Relaxed structures from a DFT study of an adlayer of PF3 on Co/Si-terminated CoSi(100)

They can include metastable forms and reference structures, such as a clean host or a free molecule. Learned potentials proposed many of the starting structures, and made any amorphous part.

A slab (Co48F9P3Si48), relaxed in rev-vdW-DF2 with the first 48 atoms held:
108
Lattice="12.4992 0 0 -3.1248 9.3744 0 0 0 25" pbc="T T F"
Co 0 2.219 6
Co 6.25 2.219 6
Co 3.125 5.344 6
Co 9.374 5.344 6
Co 0 8.469 6
Co 6.25 8.469 6
Si 0.983 0 6.055
Si 7.232 0 6.055
Si 4.107 3.125 6.055
Si 10.357 3.125 6.055
Si 0.983 6.25 6.055
Si 7.232 6.25 6.055
Si 4.687 0.58 6.874
Si 10.937 0.58 6.874
Co 2.468 1.562 6.929
Co 8.718 1.562 6.929
Si 1.562 3.704 6.874
Si 7.812 3.704 6.874
Co -0.657 4.687 6.929
Co 5.593 4.687 6.929
Si -1.562 6.829 6.874
Si 4.687 6.829 6.874
Co 2.468 7.812 6.929
Co 8.718 7.812 6.929
Co 4.687 2.468 8.21
Co 10.937 2.468 8.21
Co 1.562 5.593 8.21
Co 7.812 5.593 8.21
Co -1.562 8.718 8.21
Co 4.687 8.718 8.21
Si 0.58 1.562 8.264
Si 6.829 1.562 8.264
Si 3.704 4.687 8.264
Si 9.954 4.687 8.264
Si 0.58 7.812 8.264
Si 6.829 7.812 8.264
Co 5.344 0 9.139
Co 11.594 0 9.139
Si 3.125 0.983 9.084
Si 9.374 0.983 9.084
Co 2.219 3.125 9.139
Co 8.469 3.125 9.139
Si 0 4.107 9.084
Si 6.25 4.107 9.084
Co -0.906 6.25 9.139
Co 5.344 6.25 9.139
Si 3.125 7.232 9.084
Si 9.374 7.232 9.084
Co 0.016 2.213 10.42
Co 6.262 2.215 10.417
Co 3.137 5.353 10.434
Co 9.389 5.354 10.43
Co 0.013 8.461 10.418
Co 6.263 8.473 10.423
Si 7.235 0.006 10.498
Si 4.108 3.12 10.486
Si 10.36 3.131 10.483
Si 0.985 6.253 10.501
Si 7.237 6.256 10.496
Si -2.14 9.373 10.491
Si 4.699 0.571 11.304
Si 10.954 0.57 11.295
Co 2.483 1.538 11.299
Co 8.709 1.57 11.338
Si 1.566 3.69 11.306
Si 7.824 3.696 11.303
Co -0.64 4.654 11.306
Co 5.603 4.657 11.296
Si -1.545 6.814 11.3
Si 4.704 6.816 11.3
Co 2.472 7.816 11.355
Co 8.72 7.814 11.36
Co 4.732 2.464 12.604
Co 10.977 2.456 12.58
Co 1.601 5.601 12.62
Co 7.848 5.581 12.61
Co -1.505 8.728 12.604
Co 4.747 8.722 12.612
Si 0.599 1.535 12.859
Si 6.85 1.517 12.88
Si 9.982 4.635 12.858
Si 3.73 4.651 12.854
Si 0.605 7.777 12.873
Si 6.863 7.761 12.875
Si 3.192 0.941 13.438
Si 9.464 0.91 13.429
Co 2.203 3.059 13.422
Si 6.315 4.046 13.421
Co -0.922 6.182 13.404
Co 5.338 6.174 13.413
Si 0.085 4.05 13.467
Si 9.48 7.149 13.463
Si 3.232 7.153 13.463
Co 2.243 9.269 13.546
Co 8.492 9.279 13.54
Co 8.491 3.011 13.554
P 5.438 0.011 15.604
P 11.785 0.001 15.593
P 8.623 3.224 15.607
F 9.932 3.839 16.244
F 5.354 1.437 16.289
F 11.563 1.389 16.32
F -2.474 9.003 16.301
F 7.585 4.145 16.372
F 3.572 8.855 16.399
F 7.702 8.507 16.501
F 1.201 8.673 16.473
F 8.499 1.96 16.551

A slab (Co48F12P4Si48), relaxed in rev-vdW-DF2 with the first 48 atoms held:
112
Lattice="12.4992 0 0 -3.1248 9.3744 0 0 0 25" pbc="T T F"
Co 0 2.219 6
Co 6.25 2.219 6
Co 3.125 5.344 6
Co 9.374 5.344 6
Co 0 8.469 6
Co 6.25 8.469 6
Si 0.983 0 6.055
Si 7.232 0 6.055
Si 4.107 3.125 6.055
Si 10.357 3.125 6.055
Si 0.983 6.25 6.055
Si 7.232 6.25 6.055
Si 4.687 0.58 6.874
Si 10.937 0.58 6.874
Co 2.468 1.562 6.929
Co 8.718 1.562 6.929
Si 1.562 3.704 6.874
Si 7.812 3.704 6.874
Co -0.657 4.687 6.929
Co 5.593 4.687 6.929
Si -1.562 6.829 6.874
Si 4.687 6.829 6.874
Co 2.468 7.812 6.929
Co 8.718 7.812 6.929
Co 4.687 2.468 8.21
Co 10.937 2.468 8.21
Co 1.562 5.593 8.21
Co 7.812 5.593 8.21
Co -1.562 8.718 8.21
Co 4.687 8.718 8.21
Si 0.58 1.562 8.264
Si 6.829 1.562 8.264
Si 3.704 4.687 8.264
Si 9.954 4.687 8.264
Si 0.58 7.812 8.264
Si 6.829 7.812 8.264
Co 5.344 0 9.139
Co 11.594 0 9.139
Si 3.125 0.983 9.084
Si 9.374 0.983 9.084
Co 2.219 3.125 9.139
Co 8.469 3.125 9.139
Si 0 4.107 9.084
Si 6.25 4.107 9.084
Co -0.906 6.25 9.139
Co 5.344 6.25 9.139
Si 3.125 7.232 9.084
Si 9.374 7.232 9.084
Co 0.015 2.224 10.42
Co 6.262 2.209 10.418
Co 3.138 5.336 10.42
Co 9.385 5.35 10.424
Co 0.018 8.476 10.424
Co 6.258 8.475 10.427
Si 0.99 0.012 10.492
Si 4.108 3.12 10.49
Si 10.361 3.133 10.491
Si 0.985 6.255 10.484
Si 7.234 6.251 10.494
Si 4.109 9.373 10.504
Si 4.701 0.56 11.302
Si 10.957 0.572 11.296
Co 8.716 1.567 11.346
Si 1.578 3.693 11.297
Si 7.824 3.694 11.304
Co -0.668 4.689 11.343
Co 5.607 4.661 11.29
Si -1.543 6.816 11.297
Si 4.691 6.816 11.301
Co 2.489 7.779 11.308
Co 8.707 7.816 11.342
Co 2.467 1.565 11.358
Co 10.988 2.45 12.599
Co 4.739 2.474 12.603
Co 1.592 5.58 12.584
Co 7.856 5.578 12.619
Co -1.525 8.693 12.589
Co 4.737 8.725 12.632
Si 3.717 4.661 12.845
Si 0.61 1.499 12.889
Si 6.848 1.524 12.878
Si 9.975 4.616 12.888
Si 0.604 7.758 12.867
Si 6.855 7.758 12.877
Si 9.467 0.899 13.433
Si 0.088 4.016 13.428
Si 6.305 4.057 13.419
Co 5.322 6.177 13.41
Si 9.454 7.139 13.418
Co 2.197 9.304 13.406
Si 3.22 0.896 13.463
Co 2.243 3.032 13.545
Si 3.208 7.17 13.464
Co 8.486 2.998 13.562
Co -0.891 6.123 13.558
Co 8.496 9.254 13.554
P 8.481 3.116 15.624
P 2.559 3.234 15.581
P -0.784 6.27 15.618
P 8.626 9.336 15.608
F 3.872 2.647 16.241
F 2.678 4.688 16.193
F -0.005 7.482 16.269
F -2.459 9.213 16.301
F 11.272 1.26 16.369
F 9.788 3.569 16.383
F 7.482 4.108 16.352
F 8.153 1.837 16.494
F -0.13 5.124 16.489
F -2.122 6.403 16.453
F 7.85 8.282 16.493
F 1.523 2.647 16.615

A slab (Co48F12P4Si48), relaxed in rev-vdW-DF2 with the first 48 atoms held:
112
Lattice="12.4992 0 0 -3.1248 9.3744 0 0 0 25" pbc="T T F"
Co 0 2.219 6
Co 6.25 2.219 6
Co 3.125 5.344 6
Co 9.374 5.344 6
Co 0 8.469 6
Co 6.25 8.469 6
Si 0.983 0 6.055
Si 7.232 0 6.055
Si 4.107 3.125 6.055
Si 10.357 3.125 6.055
Si 0.983 6.25 6.055
Si 7.232 6.25 6.055
Si 4.687 0.58 6.874
Si 10.937 0.58 6.874
Co 2.468 1.562 6.929
Co 8.718 1.562 6.929
Si 1.562 3.704 6.874
Si 7.812 3.704 6.874
Co -0.657 4.687 6.929
Co 5.593 4.687 6.929
Si -1.562 6.829 6.874
Si 4.687 6.829 6.874
Co 2.468 7.812 6.929
Co 8.718 7.812 6.929
Co 4.687 2.468 8.21
Co 10.937 2.468 8.21
Co 1.562 5.593 8.21
Co 7.812 5.593 8.21
Co -1.562 8.718 8.21
Co 4.687 8.718 8.21
Si 0.58 1.562 8.264
Si 6.829 1.562 8.264
Si 3.704 4.687 8.264
Si 9.954 4.687 8.264
Si 0.58 7.812 8.264
Si 6.829 7.812 8.264
Co 5.344 0 9.139
Co 11.594 0 9.139
Si 3.125 0.983 9.084
Si 9.374 0.983 9.084
Co 2.219 3.125 9.139
Co 8.469 3.125 9.139
Si 0 4.107 9.084
Si 6.25 4.107 9.084
Co -0.906 6.25 9.139
Co 5.344 6.25 9.139
Si 3.125 7.232 9.084
Si 9.374 7.232 9.084
Co 0.015 2.224 10.42
Co 6.262 2.209 10.418
Co 3.138 5.336 10.42
Co 9.386 5.35 10.424
Co 0.018 8.476 10.424
Co 6.258 8.475 10.427
Si 0.989 0.012 10.492
Si 7.233 -0.001 10.504
Si 4.108 3.12 10.49
Si 10.361 3.133 10.491
Si 0.985 6.255 10.485
Si 7.234 6.252 10.494
Si 4.701 0.56 11.301
Si 10.956 0.572 11.296
Co 8.716 1.568 11.347
Si 1.578 3.692 11.297
Si 7.824 3.695 11.303
Co -0.667 4.689 11.343
Co 5.607 4.661 11.291
Si -1.543 6.816 11.297
Si 4.691 6.817 11.301
Co 2.489 7.779 11.308
Co 8.707 7.816 11.342
Co 2.467 1.564 11.358
Co 10.989 2.449 12.599
Co 4.74 2.473 12.603
Co 1.592 5.58 12.584
Co 7.856 5.578 12.617
Co -1.525 8.693 12.589
Co 4.737 8.725 12.632
Si 3.718 4.661 12.844
Si 0.61 1.499 12.89
Si 6.849 1.525 12.88
Si 9.976 4.617 12.886
Si 0.604 7.758 12.867
Si 6.855 7.759 12.877
Si 9.466 0.901 13.435
Si 0.089 4.015 13.428
Si 6.306 4.057 13.419
Co 5.322 6.177 13.41
Si 9.455 7.138 13.417
Co 2.197 9.303 13.405
Si 3.221 0.896 13.463
Co 2.243 3.032 13.545
Si 3.208 7.17 13.463
Co 8.487 3.001 13.561
Co -0.89 6.123 13.557
Co 8.495 9.254 13.554
P 8.494 3.145 15.622
P 2.566 3.232 15.58
P -0.778 6.271 15.618
P 8.625 9.326 15.608
F 3.884 2.646 16.233
F 2.685 4.685 16.194
F 7.537 4.184 16.339
F -0.004 7.487 16.266
F -2.459 9.205 16.3
F 11.267 1.243 16.378
F 9.82 3.559 16.37
F 8.123 1.89 16.51
F -0.115 5.128 16.486
F -2.115 6.396 16.456
F 7.853 8.265 16.487
F 1.535 2.64 16.617

A slab (Co48F12P4Si48), relaxed in rev-vdW-DF2 with the first 48 atoms held:
112
Lattice="12.4992 0 0 -3.1248 9.3744 0 0 0 25" pbc="T T F"
Co 0 2.219 6
Co 6.25 2.219 6
Co 3.125 5.344 6
Co 9.374 5.344 6
Co 0 8.469 6
Co 6.25 8.469 6
Si 0.983 0 6.055
Si 7.232 0 6.055
Si 4.107 3.125 6.055
Si 10.357 3.125 6.055
Si 0.983 6.25 6.055
Si 7.232 6.25 6.055
Si 4.687 0.58 6.874
Si 10.937 0.58 6.874
Co 2.468 1.562 6.929
Co 8.718 1.562 6.929
Si 1.562 3.704 6.874
Si 7.812 3.704 6.874
Co -0.657 4.687 6.929
Co 5.593 4.687 6.929
Si -1.562 6.829 6.874
Si 4.687 6.829 6.874
Co 2.468 7.812 6.929
Co 8.718 7.812 6.929
Co 4.687 2.468 8.21
Co 10.937 2.468 8.21
Co 1.562 5.593 8.21
Co 7.812 5.593 8.21
Co -1.562 8.718 8.21
Co 4.687 8.718 8.21
Si 0.58 1.562 8.264
Si 6.829 1.562 8.264
Si 3.704 4.687 8.264
Si 9.954 4.687 8.264
Si 0.58 7.812 8.264
Si 6.829 7.812 8.264
Co 5.344 0 9.139
Co 11.594 0 9.139
Si 3.125 0.983 9.084
Si 9.374 0.983 9.084
Co 2.219 3.125 9.139
Co 8.469 3.125 9.139
Si 0 4.107 9.084
Si 6.25 4.107 9.084
Co -0.906 6.25 9.139
Co 5.344 6.25 9.139
Si 3.125 7.232 9.084
Si 9.374 7.232 9.084
Co 0.015 2.224 10.42
Co 6.263 2.209 10.418
Co 3.138 5.336 10.42
Co 9.386 5.35 10.424
Co 0.018 8.476 10.424
Co 6.258 8.475 10.427
Si 0.99 0.012 10.492
Si 7.234 -0.001 10.504
Si 4.109 3.12 10.49
Si 10.361 3.133 10.491
Si 0.985 6.255 10.484
Si 7.234 6.252 10.494
Si 4.701 0.56 11.302
Si 10.957 0.572 11.296
Co 8.716 1.567 11.347
Si 1.578 3.693 11.297
Si 7.824 3.694 11.304
Co -0.668 4.689 11.343
Co 5.607 4.661 11.29
Si -1.543 6.816 11.297
Si 4.691 6.817 11.301
Co 2.489 7.779 11.308
Co 8.707 7.816 11.342
Co 2.467 1.565 11.358
Co 10.989 2.449 12.599
Co 4.74 2.473 12.603
Co 1.592 5.58 12.584
Co 7.856 5.578 12.618
Co -1.525 8.693 12.588
Co 4.737 8.725 12.632
Si 3.717 4.661 12.844
Si 0.611 1.499 12.89
Si 6.848 1.525 12.879
Si 9.976 4.617 12.887
Si 0.604 7.758 12.867
Si 6.855 7.758 12.877
Si 9.466 0.901 13.434
Si 0.089 4.015 13.428
Si 6.305 4.057 13.419
Co 5.322 6.177 13.41
Si 9.454 7.139 13.417
Co 2.197 9.304 13.406
Si 3.22 0.896 13.463
Co 2.243 3.033 13.545
Si 3.208 7.17 13.463
Co 8.486 3 13.561
Co -0.89 6.123 13.557
Co 8.496 9.254 13.554
P 8.489 3.133 15.623
P 2.568 3.235 15.579
P -0.779 6.271 15.618
P 8.627 9.331 15.608
F 3.888 2.654 16.231
F 2.684 4.689 16.191
F 7.514 4.152 16.344
F -0.003 7.485 16.267
F -2.458 9.207 16.3
F 11.273 1.253 16.373
F 9.808 3.565 16.374
F 8.137 1.868 16.503
F -0.12 5.127 16.487
F -2.116 6.4 16.456
F 7.851 8.275 16.49
F 1.54 2.642 16.619

A slab (Co48F15P5Si48), relaxed in rev-vdW-DF2 with the first 48 atoms held:
116
Lattice="12.4992 0 0 -3.1248 9.3744 0 0 0 25" pbc="T T F"
Co 0 2.219 6
Co 6.25 2.219 6
Co 3.125 5.344 6
Co 9.374 5.344 6
Co 0 8.469 6
Co 6.25 8.469 6
Si 0.983 0 6.055
Si 7.232 0 6.055
Si 4.107 3.125 6.055
Si 10.357 3.125 6.055
Si 0.983 6.25 6.055
Si 7.232 6.25 6.055
Si 4.687 0.58 6.874
Si 10.937 0.58 6.874
Co 2.468 1.562 6.929
Co 8.718 1.562 6.929
Si 1.562 3.704 6.874
Si 7.812 3.704 6.874
Co -0.657 4.687 6.929
Co 5.593 4.687 6.929
Si -1.562 6.829 6.874
Si 4.687 6.829 6.874
Co 2.468 7.812 6.929
Co 8.718 7.812 6.929
Co 4.687 2.468 8.21
Co 10.937 2.468 8.21
Co 1.562 5.593 8.21
Co 7.812 5.593 8.21
Co -1.562 8.718 8.21
Co 4.687 8.718 8.21
Si 0.58 1.562 8.264
Si 6.829 1.562 8.264
Si 3.704 4.687 8.264
Si 9.954 4.687 8.264
Si 0.58 7.812 8.264
Si 6.829 7.812 8.264
Co 5.344 0 9.139
Co 11.594 0 9.139
Si 3.125 0.983 9.084
Si 9.374 0.983 9.084
Co 2.219 3.125 9.139
Co 8.469 3.125 9.139
Si 0 4.107 9.084
Si 6.25 4.107 9.084
Co -0.906 6.25 9.139
Co 5.344 6.25 9.139
Si 3.125 7.232 9.084
Si 9.374 7.232 9.084
Co 0.015 2.221 10.418
Co 6.261 2.21 10.415
Co 3.143 5.349 10.425
Co 9.385 5.349 10.425
Co 0.016 8.473 10.422
Co 6.263 8.468 10.421
Si 0.987 0.01 10.49
Si 7.236 0.001 10.496
Si 4.108 3.127 10.486
Si 10.362 3.13 10.49
Si 7.233 6.249 10.493
Si 0.991 6.258 10.492
Si 4.705 0.57 11.296
Si 10.957 0.564 11.297
Co 2.46 1.567 11.345
Co 8.714 1.57 11.335
Si 1.577 3.688 11.301
Si 7.82 3.694 11.302
Co -0.668 4.692 11.339
Co 5.608 4.652 11.3
Si -1.541 6.823 11.29
Si 4.699 6.806 11.305
Co 8.713 7.812 11.343
Co 2.468 7.814 11.359
Co 10.987 2.436 12.598
Co 4.727 2.457 12.593
Co 1.599 5.562 12.592
Co 7.851 5.576 12.611
Co -1.523 8.7 12.595
Co 4.737 8.711 12.607
Si 0.596 1.488 12.906
Si 6.845 1.522 12.868
Si 3.721 4.633 12.877
Si 9.976 4.62 12.866
Si 0.605 7.749 12.867
Si 6.847 7.752 12.876
Si 3.207 0.889 13.424
Si 9.444 0.898 13.416
Si 0.069 4.02 13.425
Si 6.316 4.042 13.442
Co 5.324 6.166 13.42
Si 9.464 7.123 13.413
Si 3.218 7.144 13.473
Co 2.232 9.279 13.55
Co 2.224 2.995 13.564
Co 8.497 3.007 13.554
Co -0.885 6.14 13.554
Co 8.472 9.225 13.568
P 5.652 0.168 15.582
P 2.314 3.113 15.629
P 8.8 3.255 15.587
P -0.627 6.463 15.58
P 8.42 9.165 15.633
F 5.558 1.646 16.142
F 10.278 3.113 16.133
F -0.909 7.92 16.129
F 8.454 4.657 16.23
F 0.814 6.272 16.2
F 3.922 9.153 16.212
F 3.266 4.175 16.31
F 10.203 0.172 16.386
F 1 3.455 16.442
F 8.67 7.802 16.404
F 0.026 0.692 16.48
F 2.749 1.861 16.493
F 8.106 2.358 16.677
F -1.431 5.681 16.682
F 1.618 8.866 16.674

A slab (Co48F15P5Si48), relaxed in rev-vdW-DF2 with the first 48 atoms held:
116
Lattice="12.4992 0 0 -3.1248 9.3744 0 0 0 25" pbc="T T F"
Co 0 2.219 6
Co 6.25 2.219 6
Co 3.125 5.344 6
Co 9.374 5.344 6
Co 0 8.469 6
Co 6.25 8.469 6
Si 0.983 0 6.055
Si 7.232 0 6.055
Si 4.107 3.125 6.055
Si 10.357 3.125 6.055
Si 0.983 6.25 6.055
Si 7.232 6.25 6.055
Si 4.687 0.58 6.874
Si 10.937 0.58 6.874
Co 2.468 1.562 6.929
Co 8.718 1.562 6.929
Si 1.562 3.704 6.874
Si 7.812 3.704 6.874
Co -0.657 4.687 6.929
Co 5.593 4.687 6.929
Si -1.562 6.829 6.874
Si 4.687 6.829 6.874
Co 2.468 7.812 6.929
Co 8.718 7.812 6.929
Co 4.687 2.468 8.21
Co 10.937 2.468 8.21
Co 1.562 5.593 8.21
Co 7.812 5.593 8.21
Co -1.562 8.718 8.21
Co 4.687 8.718 8.21
Si 0.58 1.562 8.264
Si 6.829 1.562 8.264
Si 3.704 4.687 8.264
Si 9.954 4.687 8.264
Si 0.58 7.812 8.264
Si 6.829 7.812 8.264
Co 5.344 0 9.139
Co 11.594 0 9.139
Si 3.125 0.983 9.084
Si 9.374 0.983 9.084
Co 2.219 3.125 9.139
Co 8.469 3.125 9.139
Si 0 4.107 9.084
Si 6.25 4.107 9.084
Co -0.906 6.25 9.139
Co 5.344 6.25 9.139
Si 3.125 7.232 9.084
Si 9.374 7.232 9.084
Co 0.016 2.221 10.418
Co 6.261 2.21 10.415
Co 3.143 5.349 10.425
Co 9.385 5.35 10.425
Co 0.016 8.473 10.422
Co 6.264 8.469 10.421
Si 0.987 0.01 10.49
Si 7.236 0.001 10.496
Si 4.108 3.127 10.486
Si 10.362 3.13 10.49
Si 7.233 6.25 10.493
Si 0.991 6.258 10.492
Si 4.705 0.571 11.295
Si 10.957 0.564 11.297
Co 2.46 1.567 11.345
Co 8.714 1.571 11.335
Si 1.577 3.689 11.301
Si 7.82 3.694 11.302
Co -0.667 4.692 11.339
Co 5.608 4.653 11.3
Si -1.541 6.823 11.29
Si 4.699 6.806 11.305
Co 8.713 7.812 11.344
Co 2.469 7.814 11.359
Co 10.988 2.437 12.598
Co 4.728 2.457 12.593
Co 1.599 5.562 12.592
Co 7.851 5.577 12.611
Co -1.522 8.7 12.596
Co 4.737 8.711 12.607
Si 0.596 1.489 12.906
Si 6.845 1.523 12.868
Si 3.721 4.634 12.877
Si 9.976 4.621 12.865
Si 0.606 7.75 12.865
Si 6.847 7.753 12.877
Si 3.208 0.889 13.423
Si 9.444 0.899 13.417
Si 0.069 4.02 13.426
Si 6.316 4.042 13.442
Co 5.324 6.166 13.42
Si 9.465 7.124 13.415
Si 3.218 7.145 13.473
Co 2.232 9.28 13.549
Co 2.225 2.995 13.564
Co 8.498 3.01 13.554
Co -0.883 6.141 13.554
Co 8.472 9.226 13.569
P 5.661 0.18 15.579
P 2.326 3.107 15.629
P 8.804 3.274 15.585
P -0.609 6.468 15.577
P 8.416 9.174 15.634
F 5.552 1.658 16.132
F 10.279 3.112 16.134
F -0.89 7.925 16.128
F 8.484 4.691 16.207
F 0.84 6.285 16.18
F 3.942 9.186 16.199
F 3.306 4.145 16.306
F 10.187 0.154 16.379
F 1.025 3.478 16.45
F 8.698 7.824 16.415
F -0.004 0.731 16.477
F 2.736 1.844 16.487
F 8.092 2.407 16.687
F -1.395 5.683 16.69
F 1.646 8.871 16.682

A slab (Co48F18P6Si48), relaxed in rev-vdW-DF2 with the first 48 atoms held:
120
Lattice="12.4992 0 0 -3.1248 9.3744 0 0 0 25" pbc="T T F"
Co 0 2.219 6
Co 6.25 2.219 6
Co 3.125 5.344 6
Co 9.374 5.344 6
Co 0 8.469 6
Co 6.25 8.469 6
Si 0.983 0 6.055
Si 7.232 0 6.055
Si 4.107 3.125 6.055
Si 10.357 3.125 6.055
Si 0.983 6.25 6.055
Si 7.232 6.25 6.055
Si 4.687 0.58 6.874
Si 10.937 0.58 6.874
Co 2.468 1.562 6.929
Co 8.718 1.562 6.929
Si 1.562 3.704 6.874
Si 7.812 3.704 6.874
Co -0.657 4.687 6.929
Co 5.593 4.687 6.929
Si -1.562 6.829 6.874
Si 4.687 6.829 6.874
Co 2.468 7.812 6.929
Co 8.718 7.812 6.929
Co 4.687 2.468 8.21
Co 10.937 2.468 8.21
Co 1.562 5.593 8.21
Co 7.812 5.593 8.21
Co -1.562 8.718 8.21
Co 4.687 8.718 8.21
Si 0.58 1.562 8.264
Si 6.829 1.562 8.264
Si 3.704 4.687 8.264
Si 9.954 4.687 8.264
Si 0.58 7.812 8.264
Si 6.829 7.812 8.264
Co 5.344 0 9.139
Co 11.594 0 9.139
Si 3.125 0.983 9.084
Si 9.374 0.983 9.084
Co 2.219 3.125 9.139
Co 8.469 3.125 9.139
Si 0 4.107 9.084
Si 6.25 4.107 9.084
Co -0.906 6.25 9.139
Co 5.344 6.25 9.139
Si 3.125 7.232 9.084
Si 9.374 7.232 9.084
Co 0.016 2.219 10.418
Co 6.263 2.222 10.422
Co 3.14 5.344 10.419
Co 9.388 5.346 10.422
Co 0.013 8.471 10.422
Co 6.265 8.469 10.419
Si 0.985 0.008 10.491
Si 7.24 0.003 10.491
Si 4.109 3.132 10.491
Si 10.364 3.128 10.491
Si 0.99 6.253 10.491
Si 7.234 6.257 10.491
Si 4.704 0.572 11.291
Si 10.952 0.561 11.3
Co 2.461 1.563 11.346
Co 8.713 1.568 11.341
Si 1.578 3.686 11.3
Si 7.829 3.696 11.291
Co -0.661 4.693 11.341
Co 5.585 4.687 11.346
Si -1.546 6.821 11.291
Si 4.703 6.81 11.3
Co 2.464 7.818 11.341
Co 8.71 7.812 11.346
Co 4.724 2.445 12.597
Co 10.981 2.433 12.599
Co 1.607 5.558 12.599
Co 7.848 5.57 12.597
Co -1.526 8.695 12.597
Co 4.732 8.683 12.599
Si 0.588 1.484 12.898
Si 6.851 1.501 12.861
Si 3.713 4.609 12.898
Si 9.976 4.626 12.861
Si 6.838 7.734 12.898
Si 0.602 7.751 12.861
Si 3.209 0.874 13.421
Si 9.437 0.891 13.426
Si 0.063 4.016 13.425
Si 6.334 3.998 13.421
Si 3.188 7.141 13.426
Si 9.459 7.123 13.421
Co 2.216 2.976 13.57
Co 8.492 3.017 13.555
Co -0.882 6.142 13.555
Co 5.341 6.1 13.57
Co 8.465 9.225 13.57
Co 2.243 9.267 13.556
P 5.707 0.226 15.572
P 2.26 3.027 15.639
P 8.831 3.35 15.572
P 5.39 6.147 15.639
P -0.543 6.476 15.571
P 8.514 9.273 15.639
F 7.169 0.008 16.129
F 5.488 1.695 16.115
F 10.294 3.132 16.129
F 8.613 4.819 16.116
F 0.919 6.258 16.129
F -0.761 7.946 16.114
F 10.333 0.29 16.44
F 0.116 0.892 16.375
F 0.952 3.419 16.437
F 3.233 4.024 16.375
F 4.087 6.546 16.441
F 6.373 7.135 16.375
F 2.648 1.741 16.473
F 5.77 4.856 16.468
F 8.901 7.985 16.469
F 8.061 2.595 16.715
F -1.314 5.722 16.715
F 1.812 8.846 16.716

A slab (Co48F18P6Si48), relaxed in rev-vdW-DF2 with the first 48 atoms held:
120
Lattice="12.4992 0 0 -3.1248 9.3744 0 0 0 25" pbc="T T F"
Co 0 2.219 6
Co 6.25 2.219 6
Co 3.125 5.344 6
Co 9.374 5.344 6
Co 0 8.469 6
Co 6.25 8.469 6
Si 0.983 0 6.055
Si 7.232 0 6.055
Si 4.107 3.125 6.055
Si 10.357 3.125 6.055
Si 0.983 6.25 6.055
Si 7.232 6.25 6.055
Si 4.687 0.58 6.874
Si 10.937 0.58 6.874
Co 2.468 1.562 6.929
Co 8.718 1.562 6.929
Si 1.562 3.704 6.874
Si 7.812 3.704 6.874
Co -0.657 4.687 6.929
Co 5.593 4.687 6.929
Si -1.562 6.829 6.874
Si 4.687 6.829 6.874
Co 2.468 7.812 6.929
Co 8.718 7.812 6.929
Co 4.687 2.468 8.21
Co 10.937 2.468 8.21
Co 1.562 5.593 8.21
Co 7.812 5.593 8.21
Co -1.562 8.718 8.21
Co 4.687 8.718 8.21
Si 0.58 1.562 8.264
Si 6.829 1.562 8.264
Si 3.704 4.687 8.264
Si 9.954 4.687 8.264
Si 0.58 7.812 8.264
Si 6.829 7.812 8.264
Co 5.344 0 9.139
Co 11.594 0 9.139
Si 3.125 0.983 9.084
Si 9.374 0.983 9.084
Co 2.219 3.125 9.139
Co 8.469 3.125 9.139
Si 0 4.107 9.084
Si 6.25 4.107 9.084
Co -0.906 6.25 9.139
Co 5.344 6.25 9.139
Si 3.125 7.232 9.084
Si 9.374 7.232 9.084
Co 0.015 2.219 10.418
Co 6.263 2.222 10.422
Co 3.14 5.344 10.418
Co 9.387 5.347 10.422
Co 0.013 8.472 10.422
Co 6.265 8.469 10.418
Si 0.984 0.008 10.491
Si 7.239 0.003 10.491
Si 4.109 3.132 10.491
Si 10.364 3.128 10.491
Si 0.99 6.253 10.491
Si 7.234 6.257 10.491
Si 4.704 0.571 11.291
Si 10.952 0.561 11.3
Co 2.46 1.562 11.346
Co 8.712 1.568 11.341
Si 1.578 3.685 11.3
Si 7.829 3.696 11.291
Co -0.662 4.693 11.342
Co 5.585 4.687 11.346
Si -1.546 6.821 11.291
Si 4.703 6.81 11.3
Co 2.463 7.817 11.341
Co 8.71 7.812 11.346
Co 4.724 2.444 12.597
Co 10.982 2.433 12.599
Co 1.607 5.558 12.599
Co 7.849 5.569 12.597
Co -1.526 8.694 12.597
Co 4.732 8.682 12.599
Si 0.588 1.483 12.899
Si 6.851 1.5 12.863
Si 3.713 4.608 12.899
Si 9.976 4.625 12.863
Si 0.601 7.75 12.863
Si 6.838 7.732 12.899
Si 3.21 0.872 13.421
Si 9.438 0.89 13.425
Si 0.064 4.014 13.426
Si 6.334 3.997 13.421
Si 3.188 7.139 13.425
Si 9.459 7.122 13.421
Co 2.216 2.974 13.569
Co 8.492 3.015 13.555
Co -0.882 6.14 13.555
Co 5.341 6.099 13.569
Co 8.465 9.224 13.569
Co 2.243 9.265 13.555
P 5.697 0.211 15.574
P 2.258 3.01 15.638
P 8.823 3.337 15.574
P 5.38 6.137 15.638
P -0.552 6.462 15.574
P 8.502 9.264 15.638
F 5.475 1.676 16.129
F 10.282 3.114 16.138
F 8.601 4.803 16.128
F 0.908 6.241 16.138
F -0.776 7.926 16.128
F 4.032 9.362 16.139
F 10.313 0.276 16.43
F 0.096 0.881 16.388
F 0.95 3.404 16.435
F 3.238 3.989 16.387
F 4.067 6.521 16.432
F 6.349 7.127 16.387
F 2.632 1.711 16.459
F 5.764 4.844 16.462
F 8.884 7.971 16.463
F 8.045 2.574 16.707
F -1.327 5.697 16.708
F 1.795 8.822 16.707
